Relaxed structures from a DFT study of an O vacancy in amorphous In-Ga oxide (In:Ga = 2:1)

They can include metastable forms and reference structures, such as a clean host or a free molecule. Learned potentials proposed many of the starting structures, and made any amorphous part.

A periodic cell (Ga24In48O107), relaxed in r2SCAN:
179
Lattice="13.1928 0 0 0 13.1928 0 0 0 13.1928" pbc="T T T"
O 9.302 3.253 0.118
In 1.298 6.937 0.128
O 12.455 8.057 0.118
O 4.57 10.497 0.075
O 3.978 2.793 0.228
In 4.769 7.121 0.336
In 8.357 9.225 0.345
In 11.332 12.205 0.291
Ga 0.334 1.706 0.488
O 6.624 2.619 0.605
In 3.227 11.975 0.679
In 8.081 12.323 0.734
O 9.618 0.528 0.826
In 0.528 9.707 0.768
Ga 10.987 7.053 0.907
O 6.674 8.03 0.852
O 1.745 0.357 1.1
Ga 10.731 4.201 1.204
Ga 5.237 3.665 1.331
O 5.531 5.41 1.299
In 7.52 6.105 1.331
O 4.612 0.305 1.422
O 12.331 0.662 1.538
O 1.418 2.968 1.495
O 7.218 10.676 1.626
O 9.648 5.8 1.668
In 8.36 2.141 1.803
O 3.899 8.228 1.775
O 1.837 10.914 1.839
O 12.15 10.943 1.838
In 5.353 9.686 1.855
O 12.21 5.125 2.085
O 1.104 7.782 2.101
In 3.054 1.659 2.245
O 9.161 8.889 2.24
O 10.316 2.8 2.377
O 7.362 0.283 2.45
Ga 0.398 4.037 2.594
O 11.369 7.671 2.666
In 0.543 12.563 2.671
O 4.289 11.332 2.814
O 4.343 3.211 2.907
In 10.896 9.782 3.015
Ga 5.592 12.751 2.964
Ga 11.428 1.543 3.177
O 7.326 3.179 3.314
O 7.428 6.457 3.347
O 1.45 5.203 3.547
In 13.044 6.774 3.63
In 2.742 8.044 3.561
O 12.775 2.784 3.667
In 9.62 6.5 3.683
In 7.963 9.814 3.735
Ga 2.693 10.633 3.757
O 9.472 11.277 3.773
O 5.967 8.996 3.91
O 2.111 0.778 3.95
O 4.8 0.845 4.055
O 4.145 6.528 4.064
Ga 5.906 7.07 4.141
O 12.381 0.191 4.18
Ga 5.741 2.523 4.226
O 1.07 11.369 4.338
O 6.61 11.748 4.286
O 9.792 1.367 4.385
In 8.37 12.954 4.408
O 9.538 4.581 4.489
In 3.265 4.668 4.555
Ga 8.583 2.984 4.731
O 11.843 9.67 4.845
O 9.107 8.129 4.895
O 11.486 6.435 5.146
O 1.133 7.613 5.126
In 0.615 1.851 5.223
O 5.186 3.974 5.217
Ga 3.388 0.257 5.271
O 7.113 1.635 5.276
In 12.47 11.547 5.442
O 3.545 11.556 5.456
In 5.562 10.511 5.591
O 2.312 3.149 5.653
In 10.999 4.488 5.922
O 6.382 6.919 5.946
O 7.507 9.734 6.137
In 10.854 8.336 6.168
O 12.116 2.66 6.344
Ga 7.86 7.915 6.348
In 10.371 1.141 6.535
O 9.263 3.002 6.482
O 8.676 12.927 6.568
O 4.306 1.064 6.694
O 1.675 0.731 6.753
In 5.532 5.1 6.87
O 3.616 6.014 6.935
Ga 0.85 7.557 6.918
O 11.812 12.914 6.875
In 6.417 0.705 6.993
In 2.496 10.594 7.103
Ga 2.925 2.276 7.242
O 4.525 9.678 7.212
O 10.41 10.173 7.286
O 0.468 11.032 7.286
O 6.285 11.807 7.318
O 9.239 7.526 7.505
In 8.503 11.057 7.539
O 12.375 8.12 7.677
O 0.753 5.931 7.794
O 7.232 4.736 7.926
O 2.072 8.635 7.929
O 4.158 3.617 7.954
O 11.085 4.779 7.963
In 4.108 7.764 7.952
In 0.316 13.009 8.136
O 1.443 3.093 8.355
In 12.249 3.091 8.445
In 8.652 3.241 8.474
In 2.46 4.973 8.489
In 12.035 10.119 8.547
O 7.074 1.754 8.65
O 10.293 1.861 8.603
Ga 5.142 11.127 8.613
O 3.386 11.745 8.603
O 5.943 7.15 8.706
In 12.269 6.125 9.078
Ga 9.314 8.181 9.226
O 8.081 9.692 9.17
O 12.774 1.343 9.39
Ga 7.04 5.697 9.495
O 3.388 1.447 9.598
O 12.053 11.977 9.604
O 3.071 6.811 9.675
In 4.824 3.007 9.806
O 8.934 12.259 9.826
O 5.596 12.525 9.905
In 10.705 0.393 10.004
O 4.982 9.922 10.014
O 10.617 6.996 10.06
Ga 3.423 12.867 10.087
In 1.425 1.972 10.161
O 12.564 4.238 10.245
O 8.499 4.439 10.226
O 10.429 9.577 10.248
O 0.218 9.806 10.175
O 1.47 12.761 10.166
O 8.046 7.146 10.252
In 1.706 8.319 10.322
In 6.423 8.489 10.343
In 7.374 0.501 10.363
O 5.644 4.872 10.436
O 3.078 4.185 10.588
O 0.085 7.081 10.672
Ga 8.955 10.658 10.808
Ga 0.216 11.572 10.852
Ga 4.125 5.9 10.961
O 9.007 1.651 11.201
O 6.106 2.127 11.168
In 11.729 8.355 11.38
O 5.118 7.38 11.537
In 9.381 6.034 11.551
O 7.408 9.947 11.707
In 5.56 11.222 11.661
O 11.434 0.463 11.949
In 7.648 3.433 11.946
O 3.847 12.812 11.926
Ga 12.446 4.362 12.044
O 1.182 2.263 12.121
O 1.823 8.733 12.413
O 6.804 12.866 12.376
O 7.708 5.426 12.605
O 13.056 11.277 12.589
Ga 10.277 1.759 12.667
In 2.409 3.904 12.667
O 11.085 5.467 12.739
O 3.205 5.914 12.708
In 5.236 1.137 12.803
O 9.841 7.862 12.761
O 9.545 11.091 12.758
O 0.694 5.038 12.925
O 11.91 2.911 13.159

A periodic cell (Ga24In48O107), relaxed in HSE06:
179
Lattice="13.1928 0 0 0 13.1928 0 0 0 13.1928" pbc="T T T"
O 9.287 3.232 0.145
O 4.588 10.51 0.088
O 3.97 2.811 0.195
In 1.31 6.92 0.217
O 12.431 8.028 0.155
In 11.325 12.187 0.242
In 4.785 7.097 0.371
In 8.344 9.215 0.35
Ga 0.329 1.71 0.463
O 6.611 2.602 0.616
In 0.498 9.716 0.725
In 3.244 11.976 0.692
In 8.075 12.306 0.739
O 9.601 0.508 0.814
Ga 10.973 7.012 0.945
O 6.688 8.007 0.863
O 1.75 0.362 1.095
Ga 10.713 4.167 1.204
Ga 5.222 3.651 1.318
O 5.544 5.39 1.315
In 7.525 6.093 1.342
O 4.602 0.327 1.428
O 12.332 0.64 1.476
O 1.405 2.968 1.466
O 7.207 10.66 1.62
O 9.639 5.772 1.695
In 8.347 2.114 1.808
O 3.925 8.207 1.801
O 1.815 10.913 1.779
O 12.127 10.92 1.788
In 5.341 9.686 1.865
O 12.197 5.098 2.061
O 1.106 7.752 2.139
In 3.034 1.657 2.237
O 9.171 8.899 2.227
O 10.309 2.758 2.376
O 7.366 0.26 2.457
Ga 0.38 4.011 2.58
In 0.526 12.547 2.614
O 11.354 7.647 2.692
O 4.278 11.344 2.802
O 4.325 3.2 2.893
In 10.894 9.779 3.003
Ga 5.59 12.756 2.97
Ga 11.423 1.511 3.168
O 7.334 3.135 3.335
O 7.422 6.457 3.351
O 1.44 5.164 3.522
O 12.779 2.744 3.647
In 13.034 6.748 3.632
In 2.737 8.052 3.58
In 9.61 6.476 3.709
In 7.961 9.797 3.715
Ga 2.699 10.637 3.761
O 9.446 11.258 3.753
O 5.98 8.999 3.922
O 2.122 0.821 3.965
O 12.362 0.148 4.107
O 4.812 0.844 4.069
O 4.137 6.527 4.091
Ga 5.75 2.507 4.243
Ga 5.903 7.073 4.154
O 1.079 11.398 4.277
O 6.601 11.745 4.29
O 9.782 1.35 4.404
In 8.374 12.926 4.427
In 3.272 4.638 4.479
O 9.538 4.558 4.503
Ga 8.594 2.954 4.745
O 11.817 9.705 4.835
O 9.112 8.124 4.893
O 11.472 6.423 5.146
O 1.123 7.559 5.095
In 0.628 1.891 5.223
O 5.167 3.963 5.206
Ga 3.385 0.263 5.269
O 7.109 1.623 5.315
In 12.503 11.562 5.407
O 3.543 11.561 5.464
In 5.589 10.526 5.619
O 2.303 3.193 5.654
In 10.99 4.488 5.933
O 6.394 6.908 5.951
In 10.861 8.352 6.161
O 7.524 9.736 6.152
O 12.123 2.682 6.345
Ga 7.865 7.916 6.341
In 10.365 1.143 6.549
O 9.263 2.997 6.502
O 8.729 12.884 6.559
O 1.663 0.773 6.748
O 4.285 1.078 6.696
O 11.835 12.944 6.813
In 5.513 5.085 6.858
Ga 0.878 7.543 6.891
In 6.38 0.712 7.013
O 3.647 6.025 7.013
In 2.521 10.61 7.132
Ga 2.919 2.315 7.227
O 4.572 9.709 7.244
O 0.494 11.073 7.226
O 10.456 10.149 7.335
O 6.305 11.829 7.332
O 9.241 7.541 7.498
In 8.551 11.036 7.53
O 12.399 8.121 7.637
O 0.772 5.952 7.828
O 2.124 8.636 7.78
O 7.189 4.722 7.938
O 4.157 3.612 7.973
O 11.116 4.796 7.95
In 4.114 7.793 7.968
In 0.302 13.025 8.092
O 1.46 3.1 8.38
In 12.25 3.111 8.451
In 8.62 3.224 8.48
In 2.463 4.988 8.509
In 12.129 10.093 8.537
O 7.113 1.71 8.648
O 10.288 1.862 8.615
Ga 5.165 11.138 8.628
O 3.411 11.761 8.624
O 5.936 7.191 8.737
In 12.26 6.157 9.063
Ga 9.311 8.175 9.223
O 8.135 9.709 9.186
O 12.768 1.349 9.355
Ga 7.009 5.707 9.489
O 12.088 11.973 9.567
O 3.412 1.479 9.681
O 3.047 6.896 9.711
In 4.787 3.06 9.852
O 8.958 12.272 9.876
O 5.607 12.537 9.925
In 10.725 0.373 9.976
O 5.03 9.947 10.038
O 0.52 9.959 9.97
O 10.567 6.958 10.057
Ga 3.458 12.89 10.1
In 1.417 1.926 10.151
O 12.534 4.28 10.239
O 8.46 4.428 10.222
O 1.495 12.837 10.167
O 8.03 7.144 10.255
O 10.48 9.565 10.28
In 7.378 0.503 10.377
O 5.609 4.917 10.441
In 1.696 8.34 10.403
In 6.422 8.487 10.38
O 3.063 4.264 10.585
O 13.186 7.219 10.614
Ga 8.984 10.649 10.812
Ga 0.275 11.596 10.803
Ga 4.103 5.955 10.977
O 8.966 1.678 11.222
O 6.092 2.142 11.166
In 9.342 5.994 11.542
In 11.59 8.262 11.465
O 5.108 7.406 11.58
O 7.429 9.94 11.712
In 5.576 11.227 11.677
O 11.396 0.46 11.922
O 3.861 12.801 11.943
In 7.648 3.406 11.955
Ga 12.425 4.366 12.039
O 1.156 2.293 12.095
O 6.801 12.869 12.393
O 1.785 8.704 12.471
O 13.008 11.228 12.504
In 2.393 3.918 12.643
O 7.707 5.388 12.626
Ga 10.25 1.744 12.664
O 11.054 5.46 12.731
O 3.201 5.922 12.746
In 5.228 1.138 12.798
O 9.812 7.82 12.787
O 9.542 11.076 12.772
O 0.691 5.07 12.867
O 11.891 2.911 13.142
